Relaxed surfaces of Co3Ga2Ge (Pmma)

Miller indices refer to the conventional cell with roughly a = 4.0 Å, b = 2.9 Å, c = 12.1 Å. A slab's termination, or an adsorbate's site, needn't be the most stable one. Unless it was free, the lattice is the bulk crystal's, which may come from another functional.

A (001) slab (6 Co, 4 Ga and 2 Ge atoms, net moment 3.8 μB), relaxed in r2SCAN:
12
Lattice="2.8755 0 0 0 4.0436 0 0 0 24.2574" pbc="T T F"
Ge 1.438 1.011 7.014
Co 0 3.033 7.084
Co 0 1.011 9.094
Ga 1.438 3.033 9.116
Ga 1.438 1.011 11.105
Co 0 3.033 11.147
Co 0 1.011 13.093
Ga 1.438 3.033 13.151
Ga 1.438 1.011 15.129
Co 0 3.033 15.163
Co 0 1.011 17.172
Ge 1.438 3.033 17.216

A (001) slab with CO2H added as an adsorbate (1 C, 24 Co, 16 Ga, 8 Ge, 1 H and 2 O atoms, net moment 15.5 μB), relaxed in r2SCAN with the first 24 atoms held:
52
Lattice="5.751 4.0436 0 -5.751 4.0436 0 0 0 24.2574" pbc="T T F"
Ge -1.438 1.011 5.764
Ge 1.438 1.011 5.764
Co -2.875 3.033 5.834
Co 0 3.033 5.834
Co 2.875 3.033 5.834
Ge -1.438 5.054 5.764
Ge 1.438 5.054 5.764
Co 0 7.076 5.834
Co 0 1.011 7.844
Co -2.875 5.054 7.844
Co 0 5.054 7.844
Co 2.875 5.054 7.844
Ga -4.313 3.033 7.866
Ga -1.438 3.033 7.866
Ga 1.438 3.033 7.866
Ga 4.313 3.033 7.866
Ga -1.438 1.011 9.855
Ga 1.438 1.011 9.855
Co -2.875 3.033 9.897
Co 0 3.033 9.897
Co 2.875 3.033 9.897
Ga -1.438 5.054 9.855
Ga 1.438 5.054 9.855
Co 0 7.076 9.897
Co -2.875 5.054 11.846
Co 0.005 5.054 11.838
Co 2.876 5.054 11.835
Co 0.002 1.011 11.852
Ga -1.434 3.04 11.904
Ga 1.43 3.029 11.911
Ga -1.434 7.069 11.904
Ga 1.43 7.08 11.911
Ga -1.43 1.011 13.834
Ga 1.404 1.011 13.897
Co 2.876 3.001 13.923
Co -2.875 3.065 13.923
Ga -1.444 5.054 13.897
Ga 1.455 5.054 13.856
Co -0.019 3.041 13.968
Co -0.019 7.067 13.968
Ge 1.487 3.155 15.913
Co 3.07 5.054 15.862
Ge 1.487 6.951 15.913
Ge -1.497 3.139 16.041
Co -0.005 5.052 15.977
Ge -1.497 6.966 16.041
Co -0.133 1.007 16.106
Co -3.128 5.054 16.07
C -3.839 5.054 17.806
O 0.677 1.008 17.989
H -2.161 5.06 18.643
O -3.09 5.057 18.912

A (001) slab with CO2H added as an adsorbate (1 C, 24 Co, 16 Ga, 8 Ge, 1 H and 2 O atoms, net moment 16 μB), relaxed in r2SCAN with the first 24 atoms held:
52
Lattice="5.751 4.0436 0 -5.751 4.0436 0 0 0 24.2574" pbc="T T F"
Ge -1.438 1.011 5.764
Ge 1.438 1.011 5.764
Co -2.875 3.033 5.834
Co 0 3.033 5.834
Co 2.875 3.033 5.834
Ge -1.438 5.054 5.764
Ge 1.438 5.054 5.764
Co 0 7.076 5.834
Co 0 1.011 7.844
Co -2.875 5.054 7.844
Co 0 5.054 7.844
Co 2.875 5.054 7.844
Ga -4.313 3.033 7.866
Ga -1.438 3.033 7.866
Ga 1.438 3.033 7.866
Ga 4.313 3.033 7.866
Ga -1.438 1.011 9.855
Ga 1.438 1.011 9.855
Co -2.875 3.033 9.897
Co 0 3.033 9.897
Co 2.875 3.033 9.897
Ga -1.438 5.054 9.855
Ga 1.438 5.054 9.855
Co 0 7.076 9.897
Co -2.879 5.05 11.832
Co 0.003 5.05 11.832
Co -0.005 1.006 11.855
Ga -1.438 3.026 11.909
Ga 1.438 3.028 11.904
Co 2.88 5.05 11.855
Ga -1.438 7.074 11.909
Ga 1.437 7.072 11.904
Ga 1.423 1.006 13.906
Co -2.887 3.019 13.924
Co 0.009 3.019 13.924
Co 2.865 3.036 13.925
Ga -1.439 5.049 13.859
Ga 1.451 5.049 13.906
Ga 4.312 5.05 13.935
Co 0.008 7.08 13.925
Ge -1.439 3.091 15.902
Co -2.908 5.046 15.932
Co 0.029 5.046 15.931
Ge -1.439 7.003 15.904
Ge 1.437 3.025 15.987
Ge 1.435 7.069 15.987
Co -0.052 1.004 16.088
Co 2.924 5.047 16.085
O -0.309 1.006 18.061
O 3.178 5.05 18.057
C 4.309 5.053 18.61
H 4.308 5.058 19.709
